Relaxed structures: P4/mmm Ba2Nb5O9(001) on C2/m CuAl(001)

4 cells of Ba2Nb5O9(001) on 3 of CuAl(001), with [010] along [1-30]; the film is strained by +3.4% and +1.2% in the plane and −1.3% along its normal. The learned potential PET-MAD placed the film on the substrate, for up to three pairs of terminations. DFT then relaxed up to 6 Å on each side of the interface, with the rest of the substrate held and the rest of the film rigid, and the same atoms of each slab alone.

The interface (45 Al, 8 Ba, 45 Cu, 20 Nb and 36 O atoms), relaxed in r2SCAN+rVV10:
154
Lattice="6.0933 5.966 0 -6.0933 5.966 0 0 0 40.96" pbc="T T F"
Cu -0.001 2.421 6.676
Cu -2.035 4.031 6.723
Cu 2.027 4.031 6.723
Cu -2.032 8.387 6.676
Cu 2.03 8.387 6.676
Cu -0.004 9.997 6.723
Al -0.003 0.181 7.802
Al -2.034 6.147 7.802
Al 2.028 6.147 7.802
Al -2.033 2.011 7.874
Al 2.029 2.011 7.874
Al -0.002 7.977 7.874
Al -4.068 4.26 8.211
Al -0.006 4.26 8.211
Al 4.056 4.26 8.211
Cu -0.002 1.959 9.539
Cu -4.064 6.312 9.542
Cu -0.002 6.312 9.542
Cu 4.061 6.312 9.542
Cu -2.034 7.925 9.539
Cu 2.029 7.925 9.539
Al -2.032 2.704 10.815
Al 2.03 2.704 10.815
Cu -4.065 4.131 10.804
Cu -0.003 4.131 10.804
Cu 4.059 4.131 10.804
Al -2.031 5.558 10.762
Al 2.031 5.558 10.762
Al -0.001 8.67 10.815
Al 0 11.524 10.762
Cu 0 1.987 12.137
Cu -4.062 6.315 12.069
Cu 0 6.315 12.069
Cu 4.062 6.315 12.069
Cu -2.031 7.953 12.137
Cu 2.031 7.953 12.137
Al -4.062 4.069 13.381
Al 0 4.069 13.381
Al 4.062 4.069 13.381
Al 0 0.113 13.596
Al -2.031 6.079 13.596
Al 2.031 6.079 13.596
Al -2.031 2.123 13.812
Al 2.031 2.123 13.812
Al 0 8.088 13.812
Cu -2.031 4.204 15.056
Cu 2.031 4.204 15.056
Cu -4.062 5.842 15.123
Cu 0 5.842 15.123
Cu 4.062 5.842 15.123
Cu 0 10.17 15.056
Al 0 0.62 16.427
Cu -2.031 2.064 16.401
Cu 2.031 2.064 16.401
Al 0 3.508 16.375
Al -2.031 6.586 16.427
Al 2.031 6.586 16.427
Cu 0 8.03 16.401
Al -2.031 9.474 16.375
Al 2.031 9.474 16.375
Cu -2.017 4.239 17.691
Cu 2.031 4.254 17.681
Cu -0.001 5.866 17.748
Cu 4.063 5.865 17.748
Cu -0.014 10.206 17.69
Cu -4.063 5.869 17.756
Al -1.908 2.025 18.982
Al 2.03 2.084 18.989
Al -0.125 7.991 18.982
Al 2.03 9.854 19.197
Al 2.031 6.208 19.265
Al 0.086 4.135 19.424
Al 3.974 4.135 19.423
Al -6.011 6.008 19.394
Al -2.115 6.009 19.393
Cu -0.06 2.116 20.764
Cu -1.995 3.663 20.814
Cu -1.976 8.082 20.763
Cu -0.041 9.629 20.818
Cu 2.028 8.127 20.906
Cu 2.028 3.525 21.101
Cu 2.027 5.826 21.614
Cu -1.849 5.862 21.777
Cu 5.906 5.862 21.779
Al -4.064 7.141 21.774
Al -4.064 4.52 21.91
Al 0.081 7.375 22.206
Al 3.973 7.376 22.205
Al 0.052 4.344 22.263
Al 4.003 4.343 22.263
O 0.358 4.308 24.115
O 3.69 4.308 24.114
O 0.368 7.429 24.085
O 3.682 7.431 24.084
Nb 2.024 2.818 24.231
Nb 2.024 8.914 24.231
O 0.569 1.383 24.33
O -2.608 4.39 24.35
Nb -1.215 5.875 24.335
Nb 5.263 5.874 24.335
O -2.615 7.349 24.33
O 0.563 10.356 24.35
Nb 0.492 4.387 26.207
Nb 3.557 4.387 26.206
O 2.024 5.875 26.17
Nb 0.484 7.356 26.203
Nb 3.564 7.355 26.202
O -1.023 2.889 26.33
O -1.023 8.854 26.331
Nb 0.505 1.401 26.373
Nb -2.552 4.377 26.379
O -4.069 5.873 26.427
Nb -2.551 7.365 26.373
Nb 0.507 10.344 26.38
Nb 2.023 2.92 28.257
O 0.517 4.399 28.334
O 3.53 4.397 28.334
Nb -1.004 5.871 28.251
Nb 5.049 5.87 28.25
O 0.517 7.341 28.329
O 3.529 7.342 28.328
Nb 2.023 8.821 28.256
O 0.484 1.418 28.46
O -2.53 4.354 28.468
O -2.531 7.386 28.46
O 0.483 10.322 28.468
Ba -1.018 2.891 30.225
Ba -4.065 5.874 30.225
Ba 2.028 5.874 30.225
Ba -1.018 8.857 30.225
O 2.016 2.884 30.378
O -1.031 5.867 30.378
O 5.063 5.867 30.378
O 2.016 8.85 30.378
O 0.497 1.391 32.349
Nb 2.024 2.89 32.34
O -2.549 4.374 32.349
O 0.502 4.385 32.349
O 3.544 4.374 32.349
Nb -1.022 5.873 32.34
Nb 5.071 5.873 32.34
O -2.545 7.368 32.349
O 0.497 7.357 32.349
O 3.549 7.368 32.349
Nb 2.024 8.857 32.34
O 0.502 10.351 32.349
Ba -1.011 2.893 34.095
Ba -4.058 5.876 34.095
Ba 2.036 5.876 34.095
Ba -1.011 8.859 34.095
O 2.007 2.877 34.284
O -1.039 5.86 34.284
O 5.054 5.86 34.284
O 2.007 8.843 34.284

The strained slab of P4/mmm Ba2Nb5O9(001) alone (8 Ba, 20 Nb and 36 O atoms), relaxed in r2SCAN+rVV10:
64
Lattice="6.0933 5.966 0 -6.0933 5.966 0 0 0 24" pbc="T T F"
O 0.499 1.369 6.993
O -2.548 4.354 6.993
O 0.499 4.353 6.993
O 3.546 4.353 6.993
O -2.547 7.335 6.992
O 0.499 7.335 6.993
O 3.546 7.335 6.992
O 0.499 10.319 6.992
Nb 2.022 2.861 7.095
Nb -1.025 5.844 7.098
Nb 5.068 5.844 7.098
Nb 2.021 8.827 7.095
Nb 0.504 1.374 9.02
Nb 0.507 4.345 9.02
Nb -2.549 4.352 9.02
Nb 3.543 4.351 9.02
Nb -2.547 7.334 9.02
Nb 0.504 7.341 9.02
Nb 3.548 7.333 9.02
Nb 0.508 10.31 9.02
O -1.024 2.861 9.091
O -4.071 5.844 9.091
O 2.022 5.844 9.091
O -1.024 8.827 9.091
Nb 2.021 2.861 11.021
Nb -1.026 5.843 11.021
Nb 5.067 5.844 11.021
Nb 2.02 8.827 11.021
O 0.498 1.367 11.153
O -2.547 4.351 11.153
O 0.499 4.354 11.153
O 3.546 4.351 11.153
O -2.547 7.336 11.153
O 0.499 7.333 11.153
O 3.546 7.336 11.153
O 0.499 10.32 11.153
Ba -1.019 2.863 12.972
Ba -4.066 5.846 12.972
Ba 2.028 5.846 12.972
Ba -1.019 8.829 12.972
O 2.015 2.856 13.125
O -1.031 5.839 13.125
O 5.062 5.839 13.125
O 2.015 8.822 13.125
O 0.496 1.364 15.095
Nb 2.024 2.863 15.086
O -2.55 4.347 15.095
O 3.543 4.347 15.095
O 0.501 4.357 15.095
Nb -1.023 5.846 15.086
Nb 5.07 5.846 15.086
O -2.545 7.34 15.095
O 0.496 7.33 15.095
O 3.548 7.34 15.095
Nb 2.024 8.829 15.086
O 0.501 10.323 15.095
Ba -1.012 2.865 16.841
Ba -4.058 5.848 16.841
Ba 2.035 5.848 16.841
Ba -1.012 8.831 16.841
O 2.006 2.85 17.031
O -1.04 5.833 17.031
O 5.053 5.833 17.031
O 2.006 8.816 17.031

The interface (45 Al, 8 Ba, 45 Cu, 20 Nb and 36 O atoms), relaxed in r2SCAN+rVV10:
154
Lattice="6.0933 5.966 0 -6.0933 5.966 0 0 0 40.96" pbc="T T F"
Al -4.069 7.652 6.747
Al -0.007 7.652 6.747
Al 4.055 7.652 6.747
Cu -0.007 0.29 6.753
Cu -2.038 6.256 6.753
Cu 2.024 6.256 6.753
Al -4.068 4.882 6.892
Al -0.006 4.882 6.892
Al 4.056 4.882 6.892
Cu -0.005 2.494 7.897
Cu -2.036 4.038 7.944
Cu 2.026 4.038 7.944
Cu -2.036 8.46 7.897
Cu 2.026 8.46 7.897
Cu -0.005 10.004 7.944
Al 0 0.186 9.239
Al -2.031 6.152 9.239
Al 2.031 6.152 9.239
Al -2.032 2.207 9.485
Al 2.03 2.207 9.485
Al -0.001 8.173 9.485
Al -4.066 4.18 9.73
Al -0.004 4.18 9.73
Al 4.058 4.18 9.73
Cu -4.064 6.29 10.945
Cu -0.002 6.29 10.945
Cu 4.061 6.29 10.945
Cu -0.001 1.933 10.979
Cu -2.033 7.899 10.979
Cu 2.03 7.899 10.979
Al -2.031 5.571 12.234
Al 2.031 5.571 12.234
Al 0 11.537 12.234
Al -2.031 2.684 12.286
Al 2.031 2.684 12.286
Cu -4.062 4.128 12.26
Cu 0 4.128 12.26
Cu 4.062 4.128 12.26
Al 0 8.65 12.286
Cu -4.062 6.315 13.538
Cu 0 6.315 13.538
Cu 4.062 6.315 13.538
Cu 0 1.987 13.605
Cu -2.031 7.953 13.605
Cu 2.031 7.953 13.605
Al -4.062 4.069 14.85
Al 0 4.069 14.85
Al 4.062 4.069 14.85
Al 0 0.113 15.065
Al -2.031 6.079 15.065
Al 2.031 6.079 15.065
Al -2.031 2.123 15.28
Al 2.031 2.123 15.28
Al 0 8.088 15.28
Cu -2.031 4.204 16.524
Cu 2.031 4.204 16.524
Cu 0 10.17 16.524
Cu -4.062 5.842 16.592
Cu 0 5.842 16.592
Cu 4.062 5.842 16.592
Cu -2.05 2.058 17.81
Cu 2.05 2.058 17.811
Al 0 0.619 17.869
Al 0 3.546 17.883
Al -2.006 6.549 17.927
Al 2.006 6.549 17.927
Cu 0 8.013 17.927
Al -2.032 9.468 17.898
Al 2.032 9.468 17.898
Cu -4.079 5.841 19.139
Cu 4.079 5.841 19.139
Cu -2.045 4.259 19.155
Cu 2.046 4.259 19.155
Cu 0 10.177 19.154
Cu 0 5.853 19.357
Cu 0.001 3.368 20.444
Al -4.004 7.943 20.372
Al 4.005 7.943 20.372
Al 0 0.26 20.75
Al -4.181 4.166 20.875
Al 4.183 4.165 20.875
Al -2.049 6.168 20.87
Al 2.05 6.168 20.87
Al 0.001 8.041 20.878
Cu -1.94 3.933 21.701
Cu 1.942 3.933 21.701
Cu -2.373 8.192 22.258
Cu 2.375 8.192 22.258
Al 0.001 5.17 22.4
Cu 0 10.376 22.361
Ba 0.006 2.002 24.035
O 0 5.247 24.201
Ba -3.113 5.104 24.312
Ba 3.121 5.104 24.31
O -2.856 7.979 24.25
O 2.858 7.979 24.25
O 0.001 10.882 24.294
Ba 0.003 8.036 24.501
O -1.507 3.556 26.08
O 1.512 3.557 26.08
O -4.591 6.578 26.145
O 4.596 6.579 26.145
Nb 0.004 5.041 26.2
Nb -3.067 8.055 26.166
Nb 3.075 8.056 26.165
Nb 0.004 11.055 26.202
O -1.516 6.51 26.271
O 1.52 6.508 26.271
O -1.546 9.548 26.261
O 1.55 9.55 26.261
O 0.001 4.978 28.123
O -3.089 8.042 28.129
O 3.091 8.041 28.129
Ba 0.003 2.067 28.224
Ba -3.046 5.056 28.234
Ba 3.053 5.056 28.233
Ba 0.003 8.041 28.241
O 0.001 11.053 28.152
O -1.521 3.556 30.095
O 1.525 3.558 30.094
O -4.568 6.539 30.095
O -1.521 6.541 30.094
O 1.525 6.539 30.095
O 4.572 6.541 30.094
O -1.521 9.522 30.095
O 1.525 9.524 30.094
Nb 0.003 5.049 30.234
Nb -3.044 8.032 30.234
Nb 3.05 8.032 30.234
Nb 0.003 11.015 30.234
O 0.003 2.065 32.153
Nb -1.524 3.557 32.243
Nb 1.534 3.552 32.241
O -3.044 5.048 32.153
O 3.05 5.048 32.153
Nb -4.571 6.54 32.243
Nb -1.512 6.535 32.241
Nb 1.523 6.54 32.243
Nb 4.581 6.535 32.241
O 0.003 8.031 32.153
Nb -1.524 9.523 32.243
Nb 1.534 9.518 32.241
Nb 0.009 5.058 34.151
Nb -3.038 8.041 34.151
Nb 3.055 8.041 34.151
Nb 0.009 11.024 34.151
O -1.523 3.556 34.277
O 1.529 3.558 34.276
O -4.57 6.539 34.277
O -1.518 6.542 34.276
O 1.524 6.539 34.277
O 4.576 6.541 34.276
O -1.523 9.523 34.277
O 1.529 9.524 34.276

The strained slab of P4/mmm Ba2Nb5O9(001) alone (8 Ba, 20 Nb and 36 O atoms), relaxed in r2SCAN+rVV10:
64
Lattice="6.0933 5.966 0 -6.0933 5.966 0 0 0 24" pbc="T T F"
O 0.046 5.034 6.996
O -3.094 8.012 6.996
O 3.002 8.014 6.996
O 0.044 10.998 6.996
Ba 0.032 2.044 7.136
Ba -3.072 5.029 7.137
Ba 3.022 5.029 7.137
Ba 0.032 8.01 7.137
O -1.52 3.538 8.891
O 1.524 3.539 8.922
Nb -0.001 5.028 8.92
O -4.568 6.52 8.923
O -1.523 6.522 8.892
O 1.527 6.521 8.923
O 4.571 6.522 8.892
Nb -3.04 8.012 8.92
Nb 3.052 8.012 8.92
O -1.521 9.503 8.891
O 1.524 9.505 8.922
Nb -0.001 10.995 8.92
O -0.007 5.032 10.881
O -3.038 8.015 10.881
O 3.056 8.016 10.881
O -0.008 10.997 10.881
Ba 0.005 2.047 11.064
Ba -3.046 5.03 11.064
Ba 3.048 5.03 11.064
Ba 0.005 8.013 11.064
O -1.521 3.538 12.855
O 1.525 3.54 12.853
O -4.568 6.521 12.855
O -1.522 6.523 12.853
O 1.525 6.521 12.855
O 4.572 6.523 12.853
O -1.521 9.504 12.855
O 1.525 9.506 12.853
Nb 0.003 5.031 12.994
Nb -3.044 8.014 12.994
Nb 3.05 8.014 12.994
Nb 0.003 10.997 12.994
O 0.003 2.047 14.912
O -3.044 5.03 14.912
O 3.05 5.03 14.912
O 0.003 8.013 14.912
Nb -1.524 3.539 15.002
Nb 1.534 3.534 15.001
Nb -4.571 6.522 15.002
Nb -1.513 6.517 15.001
Nb 1.523 6.522 15.002
Nb 4.581 6.517 15.001
Nb -1.524 9.505 15.002
Nb 1.534 9.5 15.001
Nb 0.009 5.04 16.91
Nb -3.038 8.023 16.91
Nb 3.055 8.023 16.91
Nb 0.009 11.006 16.91
O -1.523 3.539 17.036
O 1.529 3.541 17.035
O -4.57 6.522 17.036
O -1.518 6.524 17.035
O 1.524 6.522 17.036
O 4.576 6.524 17.035
O -1.523 9.505 17.036
O 1.529 9.507 17.035

The interface (45 Al, 8 Ba, 45 Cu, 20 Nb and 36 O atoms), relaxed in r2SCAN+rVV10:
154
Lattice="6.0933 5.966 0 -6.0933 5.966 0 0 0 40.96" pbc="T T F"
Cu -0.007 0.29 6.774
Cu -2.038 6.256 6.774
Cu 2.024 6.256 6.774
Al -4.069 7.652 6.768
Al -0.007 7.652 6.768
Al 4.055 7.652 6.768
Al -4.068 4.882 6.913
Al -0.006 4.882 6.913
Al 4.056 4.882 6.913
Cu -0.005 2.494 7.918
Cu -2.036 8.46 7.918
Cu 2.026 8.46 7.918
Cu -2.036 4.038 7.965
Cu 2.026 4.038 7.965
Cu -0.005 10.004 7.965
Al 0 0.186 9.26
Al -2.031 6.152 9.26
Al 2.031 6.152 9.26
Al -2.032 2.207 9.505
Al 2.03 2.207 9.505
Al -0.001 8.173 9.505
Al -4.066 4.18 9.751
Al -0.004 4.18 9.751
Al 4.058 4.18 9.751
Cu -0.001 1.933 11
Cu -4.064 6.29 10.966
Cu -0.002 6.29 10.966
Cu 4.061 6.29 10.966
Cu -2.033 7.899 11
Cu 2.03 7.899 11
Al -2.031 2.684 12.307
Al 2.031 2.684 12.307
Cu -4.062 4.128 12.281
Cu 0 4.128 12.281
Cu 4.062 4.128 12.281
Al -2.031 5.571 12.255
Al 2.031 5.571 12.255
Al 0 8.65 12.307
Al 0 11.537 12.255
Cu 0 1.987 13.626
Cu -4.062 6.315 13.559
Cu 0 6.315 13.559
Cu 4.062 6.315 13.559
Cu -2.031 7.953 13.626
Cu 2.031 7.953 13.626
Al -4.062 4.069 14.87
Al 0 4.069 14.87
Al 4.062 4.069 14.87
Al 0 0.113 15.086
Al -2.031 6.079 15.086
Al 2.031 6.079 15.086
Al -2.031 2.123 15.301
Al 2.031 2.123 15.301
Al 0 8.088 15.301
Cu -2.031 4.204 16.546
Cu 2.031 4.204 16.546
Cu 0 10.17 16.546
Cu -4.062 5.842 16.613
Cu 0 5.842 16.613
Cu 4.062 5.842 16.613
Al 0.002 0.619 17.923
Cu -2.031 2.064 17.871
Cu 2.031 2.066 17.901
Al 0.004 3.524 17.906
Al 2.029 6.585 17.923
Cu 0 8.032 17.901
Al -2.031 9.464 17.898
Al 2.027 9.49 17.905
Al -2.031 6.553 17.953
Cu -2.031 4.206 19.194
Cu 2.041 4.233 19.182
Cu 4.062 5.842 19.156
Cu -4.092 5.873 19.201
Cu 0.03 5.873 19.201
Cu -0.01 10.2 19.182
Al 4.063 7.838 20.478
Al 1.97 1.99 20.573
Al 0.061 7.956 20.574
Al -4.15 4.117 20.85
Al 0.088 4.119 20.851
Al 4.063 4.227 20.865
Al -2.031 6.014 20.852
Al 0.059 0.058 20.963
Al 1.974 6.024 20.961
Cu -2.031 3.775 21.794
Cu -2.031 8.114 21.874
Cu -0.086 2.125 22.194
Cu 2.076 3.849 22.247
Cu 2.119 8.091 22.194
Cu -0.044 9.815 22.248
O -0.484 1.635 24.166
Nb -2.034 3.132 24.237
O 2.512 4.507 24.195
Nb -5.031 6.041 24.19
Nb 0.966 6.04 24.191
O 2.513 7.6 24.166
O -0.482 10.472 24.195
O -3.563 4.583 24.276
O -0.501 4.583 24.276
O -3.561 7.513 24.261
O -0.503 7.514 24.261
Nb -2.032 9.024 24.255
Nb -0.492 1.569 26.217
Nb 2.523 4.571 26.239
Nb 2.523 7.537 26.217
Nb -0.493 10.539 26.239
O 1.014 3.07 26.297
Nb -3.566 4.571 26.299
Nb -0.497 4.572 26.299
O -2.032 6.053 26.344
O 4.061 6.053 26.252
Nb -3.568 7.534 26.28
Nb -0.495 7.533 26.28
O 1.015 9.036 26.296
Nb -2.033 3.063 28.23
Nb -5.082 6.056 28.237
Nb 1.017 6.056 28.237
Nb -2.033 9.036 28.231
O -0.516 1.571 28.348
O 2.546 7.536 28.348
O -3.559 4.555 28.416
O -0.505 4.553 28.416
O 2.547 4.571 28.363
O -3.558 7.552 28.404
O -0.506 7.554 28.404
O -0.517 10.536 28.363
Ba 1.02 3.073 30.207
Ba -2.026 6.056 30.207
Ba 4.067 6.056 30.207
Ba 1.02 9.039 30.207
O -2.039 3.066 30.36
O -5.085 6.049 30.36
O 1.008 6.049 30.36
O -2.039 9.032 30.36
O -0.506 1.584 32.331
Nb -2.03 3.073 32.322
O -3.553 4.567 32.331
O -0.511 4.557 32.331
O 2.541 4.567 32.331
Nb -5.077 6.056 32.322
Nb 1.016 6.056 32.322
O -3.558 7.54 32.331
O 2.536 7.54 32.331
O -0.506 7.55 32.331
Nb -2.03 9.039 32.322
O -0.511 10.523 32.331
Ba 1.027 3.075 34.077
Ba -2.019 6.058 34.077
Ba 4.074 6.058 34.077
Ba 1.027 9.041 34.077
O -2.047 3.06 34.266
O -5.094 6.043 34.266
O 0.999 6.043 34.266
O -2.048 9.026 34.266
